Relaxed structures: P-3m1 Ge2Sb2Te5(0001) on Fm-3m KI(100)

5 cells of Ge2Sb2Te5(0001) on 3 of KI(100), with [1-100] along [001]; the film is strained by −0.8% and −4.6% in the plane and +2.9% along its normal. The learned potential PET-MAD placed the film on the substrate, for up to three pairs of terminations. DFT then relaxed up to 6 Å on each side of the interface, with the rest of the substrate held and the rest of the film rigid, and the same atoms of each slab alone.

The interface (20 Ge, 18 I, 18 K, 20 Sb and 50 Te atoms), relaxed in r2SCAN+rVV10:
126
Lattice="4.9589 4.9589 0 -9.9177 4.9589 0 0 0 67.2" pbc="T T F"
I 0.001 0.001 6.899
K -2.477 2.482 6.933
K 2.482 2.482 6.933
I -4.957 4.96 6.899
I 0.001 4.96 6.899
K -2.477 7.441 6.933
I -2.483 2.48 10.421
I 2.476 2.48 10.421
K -9.906 4.968 10.405
K -4.947 4.968 10.405
K 0.012 4.968 10.405
I -2.483 7.439 10.421
I 0 0 13.918
K -2.479 2.479 13.918
K 2.479 2.479 13.918
I -4.959 4.959 13.918
I 0 4.959 13.918
K -2.479 7.438 13.918
K 0 0 17.425
I -2.479 2.479 17.425
I 2.479 2.479 17.425
K -4.959 4.959 17.425
K 0 4.959 17.425
I -2.479 7.438 17.425
K -2.459 2.494 20.912
I -9.913 4.958 20.945
I -4.957 4.952 20.945
I 0.021 4.973 20.941
K -7.432 7.436 20.905
K -2.48 7.432 20.903
I -2.416 2.535 24.416
K -9.905 4.965 24.431
K -4.951 4.958 24.431
K 0.045 4.999 24.42
I -7.432 7.438 24.396
I -2.485 7.427 24.393
Te 0.332 2.165 27.882
Te -6.596 4.178 27.885
Te -2.639 5.143 27.879
Te 1.312 6.116 27.902
Te -5.586 8.123 27.88
Sb -4.31 3.479 29.641
Sb 3.637 5.451 29.643
Sb -7.292 6.441 29.625
Sb -3.322 7.427 29.622
Sb -0.339 4.466 29.66
Te -2.038 2.768 31.727
Te 1.932 3.774 31.72
Te -8.966 4.771 31.7
Te -4.997 5.759 31.698
Te -1.031 6.74 31.718
Ge 0.25 2.082 33.411
Ge -6.692 4.065 33.411
Ge -2.725 5.057 33.411
Ge 1.242 6.049 33.411
Ge -5.701 8.032 33.411
Te -4.375 3.403 35.173
Te -0.408 4.395 35.173
Te 3.559 5.387 35.173
Te -7.35 6.378 35.173
Te -3.383 7.37 35.173
Ge -2.07 2.738 36.941
Ge 1.897 3.73 36.941
Ge -9.013 4.722 36.941
Ge -5.046 5.714 36.941
Ge -1.079 6.705 36.941
Te 0.237 2.068 38.645
Te -6.705 4.052 38.645
Te -2.738 5.043 38.645
Te 1.229 6.035 38.645
Te -5.713 8.019 38.645
Sb -4.397 3.383 40.731
Sb -0.43 4.375 40.731
Sb 3.537 5.367 40.731
Sb -7.373 6.359 40.731
Sb -3.406 7.35 40.731
Te -2.096 2.707 42.483
Te 1.871 3.698 42.483
Te -9.038 4.69 42.483
Te -5.071 5.682 42.483
Te -1.104 6.674 42.483
Te 0.286 2.115 45.697
Te -6.657 4.098 45.697
Te -2.69 5.09 45.697
Te 1.278 6.082 45.697
Te -5.665 8.066 45.697
Sb -4.361 3.422 47.453
Sb -0.394 4.414 47.453
Sb 3.573 5.405 47.453
Sb -7.336 6.397 47.453
Sb -3.369 7.389 47.453
Te -2.05 2.754 49.543
Te 1.917 3.746 49.543
Te -8.992 4.738 49.543
Te -5.025 5.73 49.543
Te -1.058 6.721 49.543
Ge 0.25 2.082 51.247
Ge -6.692 4.065 51.247
Ge -2.725 5.057 51.247
Ge 1.242 6.049 51.247
Ge -5.701 8.032 51.247
Te -4.375 3.403 53.009
Te -0.408 4.395 53.009
Te 3.559 5.387 53.009
Te -7.35 6.378 53.009
Te -3.383 7.37 53.009
Ge -2.07 2.738 54.776
Ge 1.897 3.73 54.776
Ge -9.013 4.722 54.776
Ge -5.046 5.714 54.776
Ge -1.079 6.705 54.776
Te 0.218 2.049 56.471
Te -6.724 4.033 56.471
Te -2.757 5.024 56.471
Te 1.21 6.016 56.471
Te -5.732 8 56.471
Sb -4.435 3.342 58.545
Sb -0.468 4.334 58.545
Sb 3.499 5.326 58.545
Sb -7.411 6.318 58.545
Sb -3.444 7.309 58.545
Te -2.145 2.655 60.3
Te 1.822 3.647 60.3
Te -9.087 4.639 60.3
Te -5.12 5.63 60.3
Te -1.153 6.622 60.3

The strained slab of P-3m1 Ge2Sb2Te5(0001) alone (20 Ge, 20 Sb and 50 Te atoms), relaxed in r2SCAN+rVV10:
90
Lattice="4.9589 4.9589 0 -9.9177 4.9589 0 0 0 46.08" pbc="T T F"
Te 0.343 2.174 6.84
Te -6.599 4.157 6.84
Te -2.632 5.149 6.84
Te 1.335 6.141 6.841
Te -5.607 8.125 6.841
Sb -4.308 3.472 8.588
Sb -0.341 4.464 8.588
Sb 3.627 5.456 8.588
Sb -7.283 6.448 8.588
Sb -3.316 7.44 8.588
Te -2.026 2.784 10.659
Te 1.941 3.775 10.659
Te -8.968 4.766 10.659
Te -5.001 5.758 10.659
Te -1.034 6.75 10.659
Ge 0.253 2.086 12.363
Ge -6.689 4.069 12.363
Ge -2.722 5.061 12.363
Ge 1.245 6.053 12.363
Ge -5.697 8.036 12.363
Te -4.372 3.407 14.125
Te -0.405 4.399 14.125
Te 3.562 5.391 14.125
Te -7.347 6.383 14.125
Te -3.38 7.374 14.125
Ge -2.067 2.742 15.893
Ge 1.9 3.734 15.893
Ge -9.009 4.726 15.893
Ge -5.042 5.718 15.893
Ge -1.075 6.71 15.893
Te 0.24 2.072 17.597
Te -6.702 4.056 17.597
Te -2.735 5.048 17.597
Te 1.232 6.039 17.597
Te -5.71 8.023 17.597
Sb -4.394 3.387 19.683
Sb -0.427 4.379 19.683
Sb 3.54 5.371 19.683
Sb -7.37 6.363 19.683
Sb -3.402 7.354 19.683
Te -2.092 2.711 21.435
Te 1.874 3.702 21.435
Te -9.035 4.694 21.435
Te -5.068 5.686 21.435
Te -1.101 6.678 21.435
Te 0.289 2.119 24.649
Te -6.653 4.103 24.649
Te -2.686 5.094 24.649
Te 1.281 6.086 24.649
Te -5.662 8.07 24.649
Sb -4.358 3.426 26.404
Sb -0.391 4.418 26.404
Sb 3.576 5.409 26.404
Sb -7.333 6.401 26.404
Sb -3.366 7.393 26.404
Te -2.047 2.759 28.495
Te 1.92 3.75 28.495
Te -8.989 4.742 28.495
Te -5.022 5.734 28.495
Te -1.055 6.726 28.495
Ge 0.253 2.086 30.199
Ge -6.689 4.069 30.199
Ge -2.722 5.061 30.199
Ge 1.245 6.053 30.199
Ge -5.697 8.036 30.199
Te -4.372 3.407 31.961
Te -0.405 4.399 31.961
Te 3.562 5.391 31.961
Te -7.347 6.383 31.961
Te -3.38 7.374 31.961
Ge -2.067 2.742 33.728
Ge 1.9 3.734 33.728
Ge -9.009 4.726 33.728
Ge -5.042 5.718 33.728
Ge -1.075 6.71 33.728
Te 0.221 2.053 35.423
Te -6.721 4.037 35.423
Te -2.754 5.029 35.423
Te 1.213 6.02 35.423
Te -5.729 8.004 35.423
Sb -4.432 3.347 37.496
Sb -0.465 4.338 37.496
Sb 3.502 5.33 37.496
Sb -7.407 6.322 37.496
Sb -3.44 7.314 37.496
Te -2.142 2.659 39.252
Te 1.826 3.651 39.252
Te -9.084 4.643 39.252
Te -5.117 5.635 39.252
Te -1.15 6.626 39.252
